Crystal record: Hf4Co2NiPt (Pmm2)

This crystal was modelled from Hf2CoNi (Amm2; itself a constructed crystal) by making a 2 + 2 superlattice of Ni and Pd (001) planes (on the ordered crystal's own axes), then replacing Pd by Pt.

Method
We optimised the atoms and lattice with plane-wave r2SCAN in VASP, keeping the symmetry. We then ran GAM (VASP) on the result. For comparison we relaxed it with the machine-learned potential PET-OMat-S.

Computing times, on virtual CPUs of a shared Intel Xeon server
Method | k-points | One run
r2SCAN (VASP) | 9×8×2 | not given
r2SCAN (GPAW) | 9×8×2 | 20 min on 8 CPUs
GAM (VASP) | 9×8×2 | not given
PET-OMat-S | n/a | under 1 s on 1 CPU
One run is the wall time to compute the 16-atom cell from scratch, at fixed geometry with those k-points, plus any analysis of its bands, orbitals and charges, which differs between methods.

The properties listed below are for a state with no moment on Co or Ni. GAM is a nonseparable gradient functional of the Minnesota family, made for molecules, including those with transition metals. The density of states is a broadened average over interpolated bands, and can be 20% or more from the value at the Fermi level itself.

Structure
The crystal is orthorhombic (Pmm2). Its primitive cell in extended XYZ format, in Å:
16
Lattice="0 -3.2517 0 -4.1344 0 0 0 0 -19.5238" pbc="T T T"
Co 0 -1.626 -17.249
Co 0 -1.626 -7.532
Co 0 0 -2.788
Co 0 0 -12.225
Pt -2.067 -1.626 -19.057
Pt -2.067 0 -14.004
Ni -2.067 -1.626 -9.101
Ni -2.067 0 -4.402
Hf 0 -1.626 -14.68
Hf 0 -1.626 -4.947
Hf 0 0 -0.166
Hf 0 0 -9.685
Hf -2.067 0 -16.784
Hf -2.067 0 -7.024
Hf -2.067 -1.626 -2.304
Hf -2.067 -1.626 -11.732

Properties
Property | r2SCAN | PET-OMat-S | GAM
Formation energy (eV/atom) | −0.576 | −0.609 | n/a
Volume per atom (Å³) | 16.40 | 16.76 | n/a
Bulk modulus (GPa) | n/a | 160 | n/a
Density of states within 0.4 eV of E_F (states/eV per atom) | 0.68 | n/a | 0.76

It has no band gap in r2SCAN.

Stability
At 0 K, PET-OMat-S finds no imaginary vibration in a supercell of 64 atoms.